Relaxed structures: Cu7In3 with Pb on 2 of 12 In sites

The cell and atoms relaxed within their starting symmetry. The learned potential PET-MAD chose the sites of any additives.

The crystal (Cu28In10Pb2), relaxed in r2SCAN:
{"group": "P-1", "cell": {"a": 6.714, "b": 9.112, "c": 10.107, "alpha": 106.7, "beta": 97.0, "gamma": 90.03}, "sites": [["Cu", "1a", 0, 0, 0], ["Cu", "1b", 0, 0, 0.5], ["Cu", "2i", 0.0263, 0.9875, 0.7479], ["Cu", "2i", 0.0695, 0.7621, 0.0876], ["Cu", "2i", 0.138, 0.2417, 0.711], ["Cu", "2i", 0.1482, 0.5345, 0.6909], ["Cu", "2i", 0.1551, 0.5718, 0.2279], ["Cu", "2i", 0.227, 0.4514, 0.4359], ["Cu", "2i", 0.2429, 0.8546, 0.3394], ["Cu", "2i", 0.2759, 0.1505, 0.4131], ["Cu", "2i", 0.2892, 0.1583, 0.9318], ["Cu", "2i", 0.3231, 0.9911, 0.1668], ["Cu", "2i", 0.4388, 0.706, 0.136], ["Cu", "2i", 0.4556, 0.6781, 0.6435], ["Cu", "2i", 0.4686, 0.4181, 0.1349], ["In", "2i", 0.0773, 0.7203, 0.5192], ["In", "2i", 0.1462, 0.2641, 0.1836], ["In", "2i", 0.2064, 0.4733, 0.9415], ["In", "2i", 0.3817, 0.0103, 0.6333], ["In", "2i", 0.4769, 0.3619, 0.622], ["Pb", "2i", 0.335, 0.8412, 0.8933]]}
